Relaxed structures: In0.375Ga0.625As/GaAs0.625Sb0.375 on InP(001)

Each layer is strained to the substrate's lattice, and an alloy is one quasirandom cell.

A superlattice of the two layers (As41Ga39In9Sb7), relaxed in r2SCAN:
96
Lattice="8.3226 0 0 0 8.3226 0 0 0 34.5434" pbc="T T T"
Ga 0 4.198 0.592
In 0 8.291 0.636
Ga 4.161 0.031 0.664
Ga 4.161 4.119 0.653
As 2.07 4.236 1.996
As 6.253 4.236 1.996
As 2.182 8.238 2.114
As 6.14 8.238 2.114
In 2.101 2.114 3.548
In 6.221 2.114 3.548
Ga 2.119 6.198 3.508
Ga 6.204 6.198 3.508
As 0 6.235 4.842
As 4.161 6.133 4.963
As 0 2.072 5.061
As 4.161 2.187 5.143
In 0 4.211 6.529
Ga 4.161 4.201 6.526
In 0 8.261 6.535
In 4.161 8.281 6.527
As 2.188 4.184 8.007
As 6.135 4.184 8.007
As 2.084 8.315 8.123
As 6.239 8.315 8.123
Ga 2.117 2.123 9.43
Ga 6.205 2.123 9.43
Ga 2.118 6.214 9.422
Ga 6.204 6.214 9.422
As 0 6.141 10.709
As 0 2.2 10.76
As 4.161 6.243 10.825
As 4.161 2.085 10.878
Ga 0 4.206 12.206
Ga 4.161 4.202 12.224
In 0 8.302 12.193
Ga 4.161 8.285 12.234
As 2.08 4.257 13.589
As 6.243 4.257 13.589
As 2.169 8.23 13.674
As 6.153 8.23 13.674
In 2.113 2.106 15.098
In 6.21 2.106 15.099
Ga 2.094 6.218 15.101
Ga 6.229 6.218 15.101
As 0 6.232 16.488
As 4.161 6.214 16.521
As 0 2.089 16.62
As 4.161 2.102 16.707
Ga 0 4.174 17.937
Ga 0 8.307 17.899
Ga 4.161 8.28 17.943
Ga 4.161 4.204 18
As 2.058 4.174 19.345
As 6.265 4.174 19.345
As 2.062 8.306 19.287
As 6.261 8.306 19.287
Ga 2.071 2.053 20.692
Ga 6.251 2.053 20.692
Ga 1.997 6.265 20.683
Ga 6.326 6.265 20.683
As 0 2.047 22.082
As 4.161 2.029 22.081
As 0 6.28 22.117
Sb 4.161 6.264 22.164
Ga 0 4.155 23.398
Ga 4.161 4.019 23.509
Ga 0 0.016 23.555
Ga 4.161 0.112 23.66
As 2.045 0.047 25.006
As 6.277 0.047 25.006
Sb 2.045 4.126 25.017
Sb 6.278 4.126 25.017
Ga 2.077 6.354 26.426
Ga 6.246 6.354 26.426
Ga 1.967 1.979 26.54
Ga 6.355 1.979 26.54
As 0 2.03 28.018
Sb 4.161 2.027 28.001
Sb 0 6.275 28.014
Sb 4.161 6.291 28.012
Ga 0 0.103 29.536
Ga 0 4.043 29.454
Ga 4.161 4.146 29.522
Ga 4.161 0.01 29.646
As 2.064 4.11 30.869
As 6.258 4.11 30.869
As 2.043 0.041 30.958
As 6.279 0.041 30.958
Ga 1.98 6.21 32.203
Ga 6.342 6.21 32.203
Ga 2.089 2.103 32.371
Ga 6.234 2.103 32.371
As 0 6.153 33.64
As 0 2.172 33.728
Sb 4.161 6.234 33.658
As 4.161 2.08 33.795
